Relaxed structures from a DFT study of gaseous SiH3(NsBu2); name: (di-sec-butylamino)silane (DSBAS)

They can include metastable forms and fragments. An ion may have rearranged or come apart. Learned potentials proposed many of the starting structures.

The neutral form of SiH3(NsBu2) (8 C, 21 H, 1 N and 1 Si atoms, singlet), relaxed in ωB97X-D3(BJ):
31
pbc="F F F"
Si 0.877 2.209 -0.494
H -0.149 3.08 -1.127
H 1.183 2.705 0.873
H 2.127 2.359 -1.302
C 0.339 -1.109 3.037
C 0.044 -0.067 1.958
C 0.705 -0.353 0.6
C 2.233 -0.416 0.684
N 0.257 0.611 -0.415
C -0.44 0.082 -1.594
C 0.413 -0.91 -2.393
C -1.816 -0.501 -1.236
C -2.787 0.543 -0.689
H 0.086 -2.125 2.688
H -0.253 -0.913 3.944
H 1.4 -1.112 3.331
H 0.357 0.933 2.305
H -1.043 -0.007 1.79
H 0.354 -1.348 0.28
H 2.647 0.536 1.059
H 2.664 -0.605 -0.31
H 2.573 -1.214 1.362
H -0.627 0.95 -2.252
H 1.382 -0.459 -2.66
H 0.611 -1.83 -1.82
H -0.099 -1.204 -3.323
H -2.242 -0.97 -2.14
H -1.685 -1.319 -0.506
H -2.992 1.322 -1.442
H -2.369 1.043 0.198
H -3.749 0.088 -0.406

The cation of SiH3(NsBu2) (8 C, 21 H, 1 N and 1 Si atoms, charge +1, doublet), relaxed in ωB97X-D3(BJ):
31
pbc="F F F"
Si 0.844 1.946 -0.871
H 0.069 2.402 -2.032
H 0.759 2.862 0.281
H 2.225 1.565 -1.222
C -0.382 -0.387 3.398
C -0.593 0.274 2.037
C 0.449 -0.198 0.98
C 1.89 0.117 1.362
N 0.059 0.399 -0.29
C -0.973 -0.28 -1.072
C -2.184 0.629 -1.31
C -0.339 -0.777 -2.39
C 0.822 -1.748 -2.193
H -0.379 -1.485 3.317
H -1.201 -0.103 4.074
H 0.559 -0.071 3.871
H -0.531 1.371 2.124
H -1.601 0.036 1.663
H 0.323 -1.287 0.857
H 2.035 1.183 1.601
H 2.59 -0.176 0.567
H 2.154 -0.457 2.26
H -1.285 -1.156 -0.482
H -2.571 1.042 -0.367
H -1.955 1.455 -1.996
H -2.98 0.024 -1.768
H -1.153 -1.26 -2.954
H -0.029 0.094 -2.994
H 0.518 -2.623 -1.598
H 1.68 -1.273 -1.69
H 1.181 -2.118 -3.164
